Relaxed structures from a DFT study of these cases:
- RuO4 adsorbed on a full inhibitor layer of benzotriazole (bound by benzotriazole + OH* → C6H4N3* + H2O; 2.1 per nm²) on amorphous SiO2 with 4.1 OH per nm²
- the reaction [C6H4N3]* + RuO4 → [C6H4N3]O2RuO2* at a full inhibitor layer of benzotriazole (bound by benzotriazole + OH* → C6H4N3* + H2O; 2.1 per nm²) on amorphous SiO2 with 4.1 OH per nm²
- the reaction O-H* + RuO4 → O-RuO3(OH)* at a full inhibitor layer of benzotriazole (bound by benzotriazole + OH* → C6H4N3* + H2O; 2.1 per nm²) on amorphous SiO2 with 4.1 OH per nm²
- RuO4 adsorbed on a full inhibitor layer of benzotriazole (bound by benzotriazole + OH* → C6H4N3* + H2O; 2.1 per nm²), less one molecule per cell, on amorphous SiO2 with 4.1 OH per nm²
- the reaction [C6H4N3]* + RuO4 → [C6H4N3]O2RuO2* at a full inhibitor layer of benzotriazole (bound by benzotriazole + OH* → C6H4N3* + H2O; 2.1 per nm²), less one molecule per cell, on amorphous SiO2 with 4.1 OH per nm²
- the reaction O-H* + RuO4 → O-RuO3(OH)* at a full inhibitor layer of benzotriazole (bound by benzotriazole + OH* → C6H4N3* + H2O; 2.1 per nm²), less one molecule per cell, on amorphous SiO2 with 4.1 OH per nm²

They can include metastable forms and reference structures, such as a clean host or a free molecule. Learned potentials proposed many of the starting structures, and made any amorphous part.

A slab (C12H18N6O62RuSi29), relaxed in r2SCAN+rVV10 with the first 34 atoms held:
128
Lattice="12.0481 0 0 -0.1842 12.0409 0 0 0 27.5" pbc="T T F"
H 6.495 8.504 6
H 1.397 2.37 6.221
H 5.891 4.253 6.189
H 11.44 11.547 6.235
O 0.269 11.591 6.618
O 0.771 2.226 6.933
O 8.161 3.645 7.092
H 10.633 4.226 7.212
Si 6.606 3.958 7.436
Si 6.571 8.685 7.449
Si 0.771 0.764 7.654
O 7.192 10.182 7.743
H 2.94 4.14 7.884
Si 9.444 3.98 8.027
O 5.941 2.668 8.148
O 7.549 7.546 8.092
O 5.076 8.57 8.086
O 2.237 0.405 8.21
O 6.488 5.182 8.481
O 9.145 0.083 8.704
O 11.695 0.874 8.784
O 9.067 5.368 8.81
O 3.884 10.753 8.875
O 9.703 2.679 8.951
Si 7.654 6.183 8.968
Si 7.948 10.878 9
Si 3.326 0.06 9.347
Si 10.2 1.178 9.301
Si 4.285 9.267 9.312
O 8.806 9.659 9.647
O 2.968 8.441 9.835
O 6.863 11.426 10.101
O 5.329 9.28 10.562
O 2.308 11.819 10.685
Si 3.009 4.305 9.331
O 2.999 5.899 9.474
O 4.466 1.167 9.657
Si 5.356 2.518 9.663
O 4.38 3.753 9.983
O 1.803 3.605 10.16
O 7.307 6.444 10.525
Si 2.844 7.028 10.589
O 6.514 2.618 10.805
O 10.339 1.1 10.9
Si 9.208 9.478 11.213
O 1.406 6.804 11.309
O 11.721 3.297 11.536
O 10.696 9.997 11.486
O 4.134 7.037 11.587
O 9.023 3.199 11.714
Si 1.29 3.331 11.674
O 9.01 7.962 11.718
Si 7.111 11.481 11.713
Si 10.434 2.394 11.875
Si 4.97 8.404 11.919
Si 7.603 2.447 11.992
Si 7.668 7.088 11.953
Si 1.999 0.298 12.133
O 7.941 0.869 12.072
O 8.192 10.364 12.088
O 1.941 1.932 12.216
O 0.316 11.819 12.349
O 6.409 7.964 12.523
O 1.672 4.587 12.659
O 5.875 11.276 12.736
Si 1.159 6.139 12.778
Si 11.43 10.595 12.797
O 3.984 9.258 12.868
O 7.993 5.968 13.072
O 0.25 9.353 13.348
O 2.751 11.632 13.253
O 10.661 1.861 13.371
O 11.695 6.167 13.384
O 7.159 2.821 13.505
O 1.94 7.192 13.755
O 10.341 11.247 13.835
Si 3.364 10.296 13.948
Si 10.239 0.697 14.39
Si 1.155 8.493 14.384
Si 5.96 11.303 14.391
Si 8.444 6.014 14.62
O 6.19 0.805 14.847
Si 7.368 1.894 14.843
O 9.691 7.011 14.844
O 8.769 1.05 14.906
Si 11.26 6.572 14.929
O 2.291 9.518 14.89
O 4.551 10.736 14.935
O 7.217 10.514 14.986
O 8.867 4.613 15.244
H 7.206 9.568 15.227
O 0.106 7.843 15.438
N 7.014 6.646 15.509
N 11.416 0.907 15.708
H 8.217 3.994 15.683
N 5.982 5.815 15.677
N 0.379 0.046 15.859
H 11.026 4.574 15.91
O 11.566 5.374 15.964
N 6.842 7.881 15.977
O 7.27 2.867 16.117
C 5.059 6.561 16.316
N 11.528 2.074 16.352
C 5.607 7.853 16.525
H 3.341 5.25 16.578
C 1.216 0.69 16.691
H 5.828 4.089 16.696
C 3.768 6.228 16.76
C 0.655 1.961 16.999
H 2.697 11.365 16.973
C 2.454 0.288 17.22
C 4.896 8.838 17.234
C 3.081 7.21 17.434
H 5.318 9.819 17.407
O 6.692 0.846 17.596
O 5.572 3.785 17.599
C 3.645 8.488 17.681
C 1.329 2.869 17.836
H 2.076 7.009 17.784
C 3.088 1.182 18.052
Ru 6.784 2.449 18.104
H 0.909 3.842 18.055
H 3.055 9.21 18.232
C 2.539 2.456 18.35
H 4.034 0.908 18.503
O 8.344 2.916 18.499
H 3.096 3.116 19.004
O 5.957 2.414 19.582

A slab (C12H18N6O62RuSi29), relaxed in r2SCAN+rVV10 with the first 34 atoms held:
128
Lattice="12.0481 0 0 -0.1842 12.0409 0 0 0 27.5" pbc="T T F"
H 6.495 8.504 6
H 1.397 2.37 6.221
H 5.891 4.253 6.189
H 11.44 11.547 6.235
O 0.269 11.591 6.618
O 0.771 2.226 6.933
O 8.161 3.645 7.092
H 10.633 4.226 7.212
Si 6.606 3.958 7.436
Si 6.571 8.685 7.449
Si 0.771 0.764 7.654
O 7.192 10.182 7.743
H 2.94 4.14 7.884
Si 9.444 3.98 8.027
O 5.941 2.668 8.148
O 7.549 7.546 8.092
O 5.076 8.57 8.086
O 2.237 0.405 8.21
O 6.488 5.182 8.481
O 9.145 0.083 8.704
O 11.695 0.874 8.784
O 9.067 5.368 8.81
O 3.884 10.753 8.875
O 9.703 2.679 8.951
Si 7.654 6.183 8.968
Si 7.948 10.878 9
Si 3.326 0.06 9.347
Si 10.2 1.178 9.301
Si 4.285 9.267 9.312
O 8.806 9.659 9.647
O 2.968 8.441 9.835
O 6.863 11.426 10.101
O 5.329 9.28 10.562
O 2.308 11.819 10.685
Si 3.01 4.305 9.331
O 3 5.899 9.474
O 4.465 1.167 9.657
Si 5.356 2.517 9.664
O 4.381 3.753 9.983
O 1.804 3.606 10.161
O 7.307 6.445 10.524
Si 2.844 7.028 10.589
O 6.515 2.617 10.805
O 10.341 1.1 10.9
Si 9.208 9.478 11.212
O 1.406 6.803 11.308
O 11.722 3.298 11.536
O 10.696 9.998 11.485
O 4.134 7.037 11.587
O 9.024 3.199 11.714
Si 1.291 3.331 11.674
O 9.011 7.962 11.717
Si 7.111 11.482 11.713
Si 10.435 2.395 11.875
Si 4.972 8.403 11.919
Si 7.604 2.446 11.993
Si 7.669 7.087 11.952
Si 2 0.298 12.133
O 7.943 0.868 12.072
O 8.191 10.363 12.088
O 1.942 1.933 12.217
O 0.316 11.819 12.352
O 6.41 7.963 12.523
O 1.672 4.588 12.66
O 5.876 11.278 12.737
Si 1.158 6.14 12.777
Si 11.428 10.596 12.797
O 3.987 9.258 12.869
O 7.995 5.966 13.069
O 0.247 9.354 13.349
O 2.753 11.632 13.253
O 10.663 1.862 13.372
O 11.695 6.169 13.384
O 7.159 2.822 13.504
O 1.94 7.194 13.752
O 10.336 11.25 13.831
Si 3.367 10.297 13.948
Si 10.235 0.698 14.388
Si 1.154 8.494 14.384
Si 5.962 11.306 14.393
Si 8.44 6.019 14.619
O 6.191 0.807 14.848
Si 7.365 1.901 14.848
O 9.689 7.016 14.84
O 8.77 1.057 14.91
Si 11.257 6.576 14.929
O 2.291 9.52 14.889
O 4.553 10.736 14.936
O 7.221 10.518 14.984
H 7.21 9.574 15.236
O 8.857 4.623 15.255
O 0.107 7.843 15.438
N 7.006 6.663 15.492
N 5.962 5.843 15.63
N 11.421 0.896 15.705
H 8.202 4 15.688
N 0.372 0.021 15.854
H 10.987 4.594 15.925
O 11.553 5.376 15.965
N 6.847 7.888 15.99
O 7.264 2.876 16.117
C 5.044 6.585 16.279
N 11.547 2.057 16.354
H 3.309 5.287 16.499
C 5.606 7.864 16.524
H 5.783 4.094 16.645
C 1.216 0.649 16.689
C 3.746 6.256 16.709
C 0.673 1.926 17.001
H 2.675 11.298 16.974
C 2.446 0.226 17.223
C 4.902 8.839 17.253
C 3.068 7.227 17.405
O 5.504 3.808 17.545
H 5.334 9.811 17.452
O 6.615 0.883 17.621
H 2.059 7.029 17.747
C 3.645 8.492 17.686
C 1.358 2.821 17.841
C 3.09 1.108 18.063
Ru 6.71 2.494 18.109
H 0.953 3.801 18.061
H 3.062 9.206 18.254
C 2.561 2.387 18.362
H 4.029 0.817 18.517
O 8.256 2.98 18.537
H 3.126 3.036 19.019
O 5.855 2.48 19.575

A slab (C12H18N6O62RuSi29), relaxed in r2SCAN+rVV10 with the first 34 atoms held:
128
Lattice="12.0481 0 0 -0.1842 12.0409 0 0 0 27.5" pbc="T T F"
H 6.495 8.504 6
H 1.397 2.37 6.221
H 5.891 4.253 6.189
H 11.44 11.547 6.235
O 0.269 11.591 6.618
O 0.771 2.226 6.933
O 8.161 3.645 7.092
H 10.633 4.226 7.212
Si 6.606 3.958 7.436
Si 6.571 8.685 7.449
Si 0.771 0.764 7.654
O 7.192 10.182 7.743
H 2.94 4.14 7.884
Si 9.444 3.98 8.027
O 5.941 2.668 8.148
O 7.549 7.546 8.092
O 5.076 8.57 8.086
O 2.237 0.405 8.21
O 6.488 5.182 8.481
O 9.145 0.083 8.704
O 11.695 0.874 8.784
O 9.067 5.368 8.81
O 3.884 10.753 8.875
O 9.703 2.679 8.951
Si 7.654 6.183 8.968
Si 7.948 10.878 9
Si 3.326 0.06 9.347
Si 10.2 1.178 9.301
Si 4.285 9.267 9.312
O 8.806 9.659 9.647
O 2.968 8.441 9.835
O 6.863 11.426 10.101
O 5.329 9.28 10.562
O 2.308 11.819 10.685
Si 3.012 4.297 9.329
O 3.012 5.893 9.462
O 4.467 1.164 9.655
Si 5.357 2.513 9.662
O 4.382 3.748 9.987
O 1.802 3.591 10.147
O 7.308 6.445 10.525
Si 2.851 7.021 10.575
O 6.517 2.604 10.803
O 10.34 1.112 10.9
Si 9.202 9.478 11.215
O 1.411 6.788 11.284
O 11.723 3.306 11.54
O 10.684 10.005 11.504
O 4.139 7.03 11.578
O 9.01 3.2 11.739
Si 1.296 3.321 11.666
O 9.015 7.959 11.718
Si 7.107 11.482 11.714
Si 10.432 2.404 11.881
Si 4.971 8.398 11.915
Si 7.594 2.433 11.998
Si 7.671 7.089 11.952
Si 1.996 0.286 12.137
O 7.956 0.86 12.077
O 8.167 10.345 12.089
O 1.937 1.92 12.212
O 0.315 11.805 12.367
O 6.41 7.959 12.519
O 1.717 4.576 12.635
O 5.867 11.308 12.741
Si 1.189 6.122 12.754
Si 11.41 10.599 12.823
O 3.991 9.254 12.865
O 7.997 5.965 13.064
O 2.752 11.617 13.255
O 10.664 1.869 13.371
O 11.733 6.116 13.365
O 0.215 9.35 13.386
O 7.095 2.785 13.503
O 1.955 7.198 13.718
O 10.307 11.267 13.836
Si 3.366 10.283 13.951
Si 10.247 0.721 14.408
Si 1.152 8.475 14.38
Si 5.962 11.296 14.395
Si 8.553 5.884 14.569
O 9.764 6.905 14.845
O 6.221 0.77 14.932
O 8.785 1.11 14.943
Si 7.359 1.899 14.861
Si 11.337 6.481 14.931
O 2.297 9.492 14.888
O 4.558 10.714 14.937
O 9.044 4.423 14.982
H 7.251 9.507 14.999
O 7.216 10.479 14.967
O 0.148 7.775 15.442
H 8.566 3.877 15.639
N 7.218 6.42 15.644
N 11.459 0.905 15.685
H 11.316 4.39 15.808
N 6.976 7.716 15.815
O 11.683 5.276 15.934
N 0.159 12.005 15.874
N 11.703 2.101 16.234
O 7.312 2.861 16.165
H 6.74 3.653 16.23
N 6.505 5.59 16.415
C 1.264 0.584 16.63
C 6.045 7.753 16.784
C 0.836 1.925 16.854
H 2.62 11.131 16.97
C 2.484 0.108 17.146
H 5.684 9.866 17.136
C 5.744 6.415 17.162
C 5.446 8.853 17.425
C 1.621 2.825 17.597
H 1.306 3.849 17.75
H 2.359 6.708 17.791
C 3.235 1.002 17.864
C 2.807 2.339 18.089
C 4.835 6.139 18.195
O 1.665 6.174 18.213
H 4.189 0.691 18.275
C 4.567 8.578 18.435
H 4.609 5.131 18.52
H 3.438 2.986 18.684
C 4.278 7.236 18.828
H 4.084 9.372 18.991
O 3.52 7.094 19.942
Ru 1.903 6.104 20.066
O 2.331 4.541 20.498
O 0.71 7.048 20.759

A slab (C12H18N6O62RuSi29), relaxed in r2SCAN+rVV10 with the first 34 atoms held:
128
Lattice="12.0481 0 0 -0.1842 12.0409 0 0 0 27.5" pbc="T T F"
H 6.495 8.504 6
H 1.397 2.37 6.221
H 5.891 4.253 6.189
H 11.44 11.547 6.235
O 0.269 11.591 6.618
O 0.771 2.226 6.933
O 8.161 3.645 7.092
H 10.633 4.226 7.212
Si 6.606 3.958 7.436
Si 6.571 8.685 7.449
Si 0.771 0.764 7.654
O 7.192 10.182 7.743
H 2.94 4.14 7.884
Si 9.444 3.98 8.027
O 5.941 2.668 8.148
O 7.549 7.546 8.092
O 5.076 8.57 8.086
O 2.237 0.405 8.21
O 6.488 5.182 8.481
O 9.145 0.083 8.704
O 11.695 0.874 8.784
O 9.067 5.368 8.81
O 3.884 10.753 8.875
O 9.703 2.679 8.951
Si 7.654 6.183 8.968
Si 7.948 10.878 9
Si 3.326 0.06 9.347
Si 10.2 1.178 9.301
Si 4.285 9.267 9.312
O 8.806 9.659 9.647
O 2.968 8.441 9.835
O 6.863 11.426 10.101
O 5.329 9.28 10.562
O 2.308 11.819 10.685
Si 3.009 4.301 9.33
O 3.007 5.896 9.472
O 4.468 1.165 9.656
Si 5.357 2.515 9.663
O 4.379 3.749 9.985
O 1.798 3.601 10.151
O 7.304 6.449 10.521
Si 2.847 7.026 10.583
O 6.515 2.611 10.806
O 10.337 1.107 10.899
Si 9.203 9.479 11.215
O 1.408 6.799 11.299
O 11.717 3.301 11.536
O 10.685 10.008 11.496
O 4.134 7.036 11.586
Si 1.288 3.326 11.667
O 9.016 7.96 11.717
Si 7.106 11.477 11.716
O 9.012 3.192 11.753
Si 10.433 2.394 11.885
Si 7.671 7.091 11.947
Si 4.971 8.402 11.919
Si 7.592 2.428 12.001
Si 1.998 0.297 12.132
O 7.954 0.857 12.062
O 8.175 10.348 12.093
O 1.942 1.931 12.21
O 0.314 11.82 12.334
O 6.411 7.961 12.518
O 1.688 4.581 12.646
Si 1.17 6.128 12.765
Si 11.436 10.599 12.8
O 5.877 11.299 12.757
O 3.994 9.261 12.872
O 7.998 5.956 13.049
O 0.267 9.354 13.328
O 2.746 11.623 13.252
O 10.686 1.849 13.371
O 11.706 6.148 13.367
O 7.096 2.762 13.511
O 1.948 7.182 13.744
O 10.375 11.246 13.866
Si 3.358 10.292 13.952
Si 10.269 0.702 14.411
Si 1.158 8.486 14.367
Si 5.961 11.272 14.414
Si 8.533 5.878 14.562
O 8.783 1.04 14.895
Si 7.379 1.864 14.861
Si 11.295 6.536 14.924
O 9.714 6.935 14.852
O 2.295 9.499 14.892
O 4.537 10.73 14.948
O 6.235 0.744 14.953
O 9.086 4.438 14.973
O 7.177 10.397 14.982
H 7.117 9.431 15.076
O 0.11 7.832 15.415
H 8.618 3.836 15.593
N 7.133 6.311 15.598
N 11.395 0.963 15.747
N 0.473 0.25 15.843
N 6.71 7.558 15.79
H 11.199 4.503 15.871
O 11.661 5.348 15.948
O 7.384 2.831 16.153
H 6.84 3.659 16.188
N 6.432 5.364 16.236
N 11.325 2.074 16.489
C 5.665 7.426 16.631
C 1.197 0.935 16.746
C 5.491 6.044 16.914
H 2.873 11.866 16.949
H 4.963 9.447 17.027
C 0.446 2.074 17.155
C 4.848 8.395 17.245
C 2.479 0.682 17.27
H 1.51 6.832 17.566
C 4.519 5.582 17.81
C 0.944 2.974 18.114
H 4.396 4.535 18.05
C 3.921 7.946 18.147
C 2.95 1.575 18.2
O 0.85 7.179 18.189
H 0.364 3.826 18.442
C 3.775 6.555 18.449
H 3.931 1.42 18.635
C 2.189 2.7 18.623
H 3.293 8.65 18.682
H 2.605 3.356 19.38
O 3.016 6.169 19.503
Ru 1.274 6.78 19.961
O 0.334 5.463 20.398
O 1.48 8.208 20.811

A slab (C12H18N6O62RuSi29), relaxed in r2SCAN+rVV10 with the first 34 atoms held:
128
Lattice="12.0481 0 0 -0.1842 12.0409 0 0 0 27.5" pbc="T T F"
H 6.495 8.504 6
H 1.397 2.37 6.221
H 5.891 4.253 6.189
H 11.44 11.547 6.235
O 0.269 11.591 6.618
O 0.771 2.226 6.933
O 8.161 3.645 7.092
H 10.633 4.226 7.212
Si 6.606 3.958 7.436
Si 6.571 8.685 7.449
Si 0.771 0.764 7.654
O 7.192 10.182 7.743
H 2.94 4.14 7.884
Si 9.444 3.98 8.027
O 5.941 2.668 8.148
O 7.549 7.546 8.092
O 5.076 8.57 8.086
O 2.237 0.405 8.21
O 6.488 5.182 8.481
O 9.145 0.083 8.704
O 11.695 0.874 8.784
O 9.067 5.368 8.81
O 3.884 10.753 8.875
O 9.703 2.679 8.951
Si 7.654 6.183 8.968
Si 7.948 10.878 9
Si 3.326 0.06 9.347
Si 10.2 1.178 9.301
Si 4.285 9.267 9.312
O 8.806 9.659 9.647
O 2.968 8.441 9.835
O 6.863 11.426 10.101
O 5.329 9.28 10.562
O 2.308 11.819 10.685
Si 3.015 4.298 9.327
O 3.018 5.894 9.457
O 4.464 1.165 9.654
Si 5.359 2.512 9.666
O 4.383 3.749 9.985
O 1.803 3.595 10.143
O 7.31 6.444 10.525
Si 2.853 7.02 10.57
O 6.503 2.596 10.819
O 10.336 1.117 10.899
Si 9.2 9.482 11.22
O 1.407 6.784 11.271
O 11.71 3.323 11.512
O 10.672 10.02 11.542
O 4.135 7.031 11.579
O 8.986 3.206 11.723
Si 1.282 3.324 11.655
O 9.014 7.96 11.72
Si 7.103 11.48 11.714
Si 10.414 2.425 11.859
Si 4.968 8.4 11.915
Si 7.578 2.43 12.024
Si 7.666 7.094 11.95
Si 1.991 0.287 12.134
O 7.946 0.857 12.088
O 8.17 10.351 12.09
O 1.918 1.922 12.208
O 0.316 11.8 12.381
O 6.407 7.963 12.514
O 1.706 4.574 12.634
Si 1.185 6.123 12.74
O 5.861 11.265 12.726
O 3.979 9.251 12.863
Si 11.392 10.619 12.862
O 7.982 5.971 13.07
O 10.654 1.909 13.349
O 2.746 11.626 13.26
O 11.728 6.098 13.356
O 0.173 9.359 13.443
O 7.095 2.784 13.526
O 1.938 7.206 13.705
Si 3.362 10.284 13.946
O 10.34 11.325 13.906
Si 10.275 0.799 14.437
Si 1.14 8.47 14.396
Si 5.991 11.234 14.382
Si 8.535 5.878 14.569
O 6.318 0.699 14.891
Si 7.362 1.93 14.917
O 8.941 4.353 14.899
Si 11.331 6.452 14.916
O 9.759 6.877 14.882
O 2.285 9.5 14.884
O 7.186 10.322 14.924
O 4.548 10.732 14.931
O 8.832 1.189 15.003
H 7.094 9.359 15.052
O 0.149 7.73 15.45
N 11.555 1.102 15.635
H 11.682 4.265 15.632
H 9.501 4.228 15.675
N 7.228 6.355 15.683
N -0.022 2.363 15.833
N 6.73 7.588 15.774
O 11.568 5.199 15.901
N 0.356 0.14 16.027
H 4.348 1.021 16.051
O 7.024 2.747 16.241
H 7.013 3.724 16.314
C 1.17 2.18 16.387
C 1.395 0.797 16.509
N 6.744 5.473 16.561
C 2.185 3.15 16.722
H 1.961 4.21 16.707
C 5.842 7.509 16.787
H 2.695 11.305 16.777
C 3.782 1.228 16.966
C 3.413 2.686 16.99
H 5.009 9.508 16.998
C 2.621 0.263 17.135
H 4.237 3.36 17.185
C 5.854 6.176 17.283
C 5.013 8.489 17.361
O 4.705 0.949 18.044
C 5.047 5.787 18.367
C 4.219 8.086 18.406
O 2.362 0.168 18.571
H 5.085 4.783 18.77
C 4.237 6.755 18.903
H 3.577 8.809 18.891
Ru 3.875 0.425 19.635
H 3.6 6.509 19.744
O 4.247 10.959 20.125
O 3.708 1.771 20.619

A slab (C12H18N6O62RuSi29), relaxed in r2SCAN+rVV10 with the first 34 atoms held:
128
Lattice="12.0481 0 0 -0.1842 12.0409 0 0 0 27.5" pbc="T T F"
H 6.495 8.504 6
H 1.397 2.37 6.221
H 5.891 4.253 6.189
H 11.44 11.547 6.235
O 0.269 11.591 6.618
O 0.771 2.226 6.933
O 8.161 3.645 7.092
H 10.633 4.226 7.212
Si 6.606 3.958 7.436
Si 6.571 8.685 7.449
Si 0.771 0.764 7.654
O 7.192 10.182 7.743
H 2.94 4.14 7.884
Si 9.444 3.98 8.027
O 5.941 2.668 8.148
O 7.549 7.546 8.092
O 5.076 8.57 8.086
O 2.237 0.405 8.21
O 6.488 5.182 8.481
O 9.145 0.083 8.704
O 11.695 0.874 8.784
O 9.067 5.368 8.81
O 3.884 10.753 8.875
O 9.703 2.679 8.951
Si 7.654 6.183 8.968
Si 7.948 10.878 9
Si 3.326 0.06 9.347
Si 10.2 1.178 9.301
Si 4.285 9.267 9.312
O 8.806 9.659 9.647
O 2.968 8.441 9.835
O 6.863 11.426 10.101
O 5.329 9.28 10.562
O 2.308 11.819 10.685
Si 3.012 4.304 9.331
O 3.013 5.898 9.469
O 4.465 1.165 9.655
Si 5.355 2.513 9.66
O 4.381 3.748 9.986
O 1.801 3.609 10.155
O 7.314 6.446 10.524
Si 2.848 7.026 10.584
O 6.522 2.6 10.79
O 10.35 1.115 10.9
Si 9.208 9.483 11.213
O 1.408 6.793 11.298
O 11.721 3.316 11.542
O 10.683 10.033 11.494
O 4.136 7.035 11.586
O 9.013 3.199 11.734
Si 1.292 3.337 11.671
O 9.031 7.963 11.71
Si 7.111 11.478 11.716
Si 10.435 2.406 11.883
Si 7.692 7.086 11.949
Si 4.984 8.394 11.918
Si 7.599 2.427 11.983
Si 2.001 0.3 12.132
O 7.968 0.856 12.062
O 8.169 10.34 12.09
O 1.938 1.935 12.211
O 0.326 11.814 12.38
O 6.422 7.945 12.519
O 1.699 4.588 12.654
Si 1.178 6.138 12.774
Si 11.407 10.611 12.82
O 5.885 11.306 12.761
O 4.012 9.261 12.871
O 8.052 5.961 13.048
O 2.776 11.646 13.242
O 10.672 1.877 13.377
O 11.725 6.138 13.401
O 0.195 9.348 13.375
O 7.087 2.772 13.481
O 1.947 7.219 13.729
O 10.316 11.28 13.844
Si 3.373 10.301 13.934
Si 10.252 0.733 14.419
Si 1.146 8.501 14.381
Si 5.97 11.281 14.417
Si 8.554 5.903 14.577
Si 7.356 1.904 14.848
O 6.235 0.761 14.943
O 8.786 1.125 14.944
O 9.745 6.941 14.886
O 2.276 9.545 14.859
O 4.541 10.745 14.943
O 9.074 4.453 15.009
Si 11.323 6.53 14.96
O 7.197 10.427 14.988
H 7.154 9.475 15.186
N 7.123 6.36 15.546
O 0.141 7.822 15.457
H 8.549 3.889 15.618
N 11.432 0.905 15.719
N 6.175 5.429 15.731
H 11.253 4.48 15.883
N 6.79 7.596 15.914
N 0.174 12.035 15.9
H 6.68 3.727 15.975
O 11.682 5.34 15.986
O 7.249 2.923 16.102
N 11.658 2.096 16.318
C 5.144 6.107 16.267
C 5.541 7.464 16.409
H 3.544 4.649 16.495
C 3.862 5.673 16.644
H 2.784 11.387 16.62
C 1.232 0.618 16.669
H 4.126 1.415 16.781
C 0.775 1.922 16.933
C 4.691 8.407 17.013
C 3.031 6.62 17.188
H 5.006 9.428 17.176
C 2.48 0.086 17.257
C 3.45 7.962 17.393
H 2.021 6.344 17.469
C 3.442 1.209 17.617
C 1.544 2.848 17.724
H 2.758 8.654 17.86
H 1.118 3.801 18.014
C 2.792 2.493 18.062
O 1.939 11.458 18.506
O 4.29 0.708 18.674
H 3.423 3.149 18.651
O 4.089 10.07 19.826
Ru 3.264 11.532 19.82
O 2.901 0.302 21.179

A slab (C12H18N6O58Si29), relaxed in r2SCAN+rVV10 with the first 34 atoms held:
123
Lattice="12.0481 0 0 -0.1842 12.0409 0 0 0 27.5" pbc="T T F"
H 6.495 8.504 6
H 1.397 2.37 6.221
H 5.891 4.253 6.189
H 11.44 11.547 6.235
O 0.269 11.591 6.618
O 0.771 2.226 6.933
O 8.161 3.645 7.092
H 10.633 4.226 7.212
Si 6.606 3.958 7.436
Si 6.571 8.685 7.449
Si 0.771 0.764 7.654
O 7.192 10.182 7.743
H 2.94 4.14 7.884
Si 9.444 3.98 8.027
O 5.941 2.668 8.148
O 7.549 7.546 8.092
O 5.076 8.57 8.086
O 2.237 0.405 8.21
O 6.488 5.182 8.481
O 9.145 0.083 8.704
O 11.695 0.874 8.784
O 9.067 5.368 8.81
O 3.884 10.753 8.875
O 9.703 2.679 8.951
Si 7.654 6.183 8.968
Si 7.948 10.878 9
Si 3.326 0.06 9.347
Si 10.2 1.178 9.301
Si 4.285 9.267 9.312
O 8.806 9.659 9.647
O 2.968 8.441 9.835
O 6.863 11.426 10.101
O 5.329 9.28 10.562
O 2.308 11.819 10.685
Si 3.01 4.304 9.332
O 3.005 5.898 9.474
O 4.466 1.165 9.655
Si 5.355 2.514 9.661
O 4.38 3.75 9.985
O 1.799 3.608 10.156
O 7.31 6.448 10.523
Si 2.846 7.027 10.588
O 6.517 2.603 10.799
O 10.347 1.113 10.899
Si 9.208 9.481 11.213
O 1.409 6.799 11.31
O 11.718 3.317 11.54
O 10.685 10.025 11.493
O 4.136 7.036 11.588
O 9.012 3.196 11.738
Si 1.289 3.335 11.672
O 9.026 7.962 11.711
Si 7.11 11.475 11.716
Si 10.435 2.405 11.88
Si 7.684 7.089 11.947
Si 4.978 8.4 11.92
Si 7.597 2.424 11.99
Si 2.002 0.301 12.133
O 7.965 0.853 12.06
O 8.175 10.343 12.091
O 1.936 1.935 12.211
O 0.325 11.812 12.36
O 6.417 7.951 12.52
O 1.693 4.586 12.656
Si 1.177 6.135 12.782
Si 11.423 10.603 12.811
O 5.886 11.295 12.759
O 4 9.261 12.87
O 8.036 5.961 13.046
O 2.772 11.644 13.242
O 10.678 1.867 13.37
O 11.72 6.141 13.405
O 0.218 9.339 13.352
O 7.099 2.759 13.495
O 1.949 7.205 13.747
Si 3.366 10.304 13.94
O 10.35 11.266 13.858
Si 10.268 0.721 14.411
Si 1.15 8.498 14.38
Si 5.971 11.262 14.416
Si 8.547 5.896 14.57
O 6.252 0.736 14.948
O 8.798 1.082 14.933
Si 7.375 1.875 14.853
O 9.726 6.949 14.878
O 2.273 9.542 14.868
O 4.543 10.729 14.944
O 9.087 4.453 14.996
Si 11.307 6.543 14.958
O 7.186 10.386 14.983
H 7.112 9.433 15.167
N 7.105 6.318 15.548
O 0.126 7.836 15.451
H 8.576 3.865 15.595
N 11.442 0.957 15.718
N 0.46 0.157 15.818
N 6.211 5.346 15.77
H 11.202 4.509 15.899
N 6.703 7.546 15.871
H 6.732 3.682 16.013
O 11.65 5.361 15.999
O 7.312 2.881 16.118
C 5.145 5.979 16.286
N 11.5 2.114 16.39
C 5.461 7.362 16.372
C 1.279 0.83 16.644
H 3.645 4.43 16.586
C 3.894 5.478 16.684
H 2.856 11.612 16.839
C 4.548 8.274 16.928
C 0.648 2.056 17.004
H 4.787 9.324 17.018
C 2.56 0.5 17.121
C 3.004 6.393 17.188
C 3.335 7.767 17.325
H 2.012 6.066 17.478
H 2.593 8.437 17.742
C 3.166 1.414 17.945
C 1.282 2.976 17.859
H 0.802 3.907 18.132
H 4.158 1.209 18.332
C 2.531 2.633 18.315
H 3.061 3.312 18.972
